Relaxed surfaces of HfRuMn3Co3 (R-3m)

Miller indices refer to the conventional cell with roughly a = 8.4 Å, c = 5.2 Å. A slab's termination, or an adsorbate's site, needn't be the most stable one. Unless it was free, the lattice is the bulk crystal's, which may come from another functional.

A (10-11) slab (9 Co, 3 Hf, 9 Mn and 3 Ru atoms, net moment 42.2 μB), relaxed in r2SCAN with the first 8 atoms held:
24
Lattice="5.1452 0 0 -1.7073 4.8537 0 0 0 25.5323" pbc="T T F"
Mn 0.012 0.016 11.713
Co 2.584 0.016 11.713
Co -0.842 2.443 11.713
Hf 1.731 2.443 11.713
Co 0.877 1.238 13.819
Mn 3.45 1.238 13.819
Mn 0.023 3.665 13.819
Ru 2.596 3.665 13.819
Hf 0.004 0.006 7.424
Co 2.6 0.014 7.617
Co -0.85 2.457 7.617
Mn 1.765 2.491 7.596
Ru 0.842 1.189 9.571
Mn 3.439 1.228 9.632
Mn 0.018 3.652 9.632
Co 2.614 3.69 9.589
Co 2.6 0.028 15.904
Mn 1.733 2.446 15.937
Co -0.836 2.462 15.904
Hf 0.03 0.042 15.958
Mn 3.425 1.26 17.928
Mn 0.053 3.649 17.928
Co 2.584 3.648 18.036
Ru 0.889 1.255 18.094

A (11-20) slab (9 Co, 3 Hf, 9 Mn and 3 Ru atoms, net moment 43.3 μB), relaxed in r2SCAN with the first 8 atoms held:
24
Lattice="5.1452 0 0 1.7306 4.8702 0 0 0 25.4967" pbc="T T F"
Mn 0 0 11.699
Ru 2.573 0 11.699
Co 0.865 2.435 11.699
Hf 3.438 2.435 11.699
Mn 1.719 1.218 13.798
Co 4.292 1.218 13.798
Co 2.584 3.653 13.798
Mn 5.157 3.653 13.798
Hf 0 0 7.414
Ru 0.865 2.435 7.466
Co 2.573 0 7.618
Mn 3.438 2.435 7.658
Mn 1.699 1.232 9.602
Co 4.314 1.171 9.585
Mn 5.177 3.638 9.602
Co 2.561 3.699 9.585
Hf 0 0 15.917
Co 2.573 0 15.877
Ru 0.865 2.435 15.904
Mn 3.438 2.435 15.899
Mn 1.783 1.19 17.936
Mn 5.093 3.681 17.936
Co 4.293 1.245 18.034
Co 2.583 3.626 18.034

A (02-21) slab (12 Co, 4 Hf, 12 Mn and 4 Ru atoms, net moment 57.2 μB), relaxed in r2SCAN with the first 16 atoms held:
32
Lattice="5.9479 0 0 -0.0202 5.9479 0 0 0 25.4088" pbc="T T F"
Mn 0 2.964 10.474
Hf 2.974 2.964 10.474
Mn -0.01 5.938 10.474
Mn 2.964 5.938 10.474
Co 1.497 1.472 11.961
Ru 4.471 1.472 11.961
Co 1.487 4.446 11.961
Co 4.461 4.446 11.961
Mn 0.01 2.954 13.448
Mn 2.984 2.954 13.448
Hf 0 5.928 13.448
Mn 2.974 5.928 13.448
Co 1.507 1.462 14.935
Co 4.481 1.462 14.935
Ru 1.497 4.436 14.935
Co 4.471 4.436 14.935
Mn 3.014 2.924 7.488
Hf -0.005 5.933 7.463
Mn 3.037 0.045 7.586
Mn 5.894 2.911 7.586
Co 1.464 1.459 8.927
Ru 1.458 4.475 8.884
Co 4.474 4.479 8.927
Co 4.498 1.445 8.956
Mn 5.929 0.019 16.297
Mn 0.015 2.911 16.405
Mn 3.017 5.923 16.405
Hf 3.015 2.923 16.548
Co 1.351 1.212 17.812
Co 4.721 4.593 17.812
Ru 4.567 1.376 17.905
Co 1.249 4.683 17.861

A (01-12) slab (15 Co, 5 Hf, 15 Mn and 5 Ru atoms, net moment 70.7 μB), relaxed in r2SCAN:
40
Lattice="5.1452 0 0 0 8.3974 0 0 0 27.1754" pbc="T T F"
Co 0.942 2.147 7.661
Mn 3.462 2.063 7.705
Hf 0.047 8.28 8.619
Ru 2.577 4.272 8.666
Co 2.642 0.035 8.829
Mn 0.041 4.21 8.808
Co 4.271 6.332 9.928
Co 4.345 2.042 9.954
Mn 1.747 2.12 9.95
Mn 1.731 6.292 10.028
Ru 0.854 0.01 11.085
Hf 3.437 4.191 11.118
Co 0.868 4.195 11.176
Mn 3.455 8.392 11.171
Mn 0.015 2.098 12.391
Co 2.591 2.101 12.369
Mn 0.009 6.301 12.378
Co 2.59 6.297 12.381
Hf 1.731 0.005 13.588
Mn 1.731 4.197 13.588
Ru 4.303 4.201 13.588
Co 4.303 8.395 13.588
Co 0.87 2.101 14.807
Mn 3.446 2.098 14.784
Co 0.871 6.297 14.794
Mn 3.452 6.301 14.797
Co 2.594 4.195 16
Mn 0.006 8.392 16.004
Ru 2.608 0.01 16.09
Hf 0.024 4.191 16.057
Mn 1.73 6.292 17.148
Co 4.262 2.042 17.221
Mn 1.715 2.12 17.225
Co 4.336 6.332 17.247
Co 0.819 0.035 18.346
Mn 3.42 4.21 18.368
Ru 0.884 4.272 18.509
Hf 3.414 8.28 18.556
Co 2.52 2.147 19.514
Mn 5.145 2.063 19.471
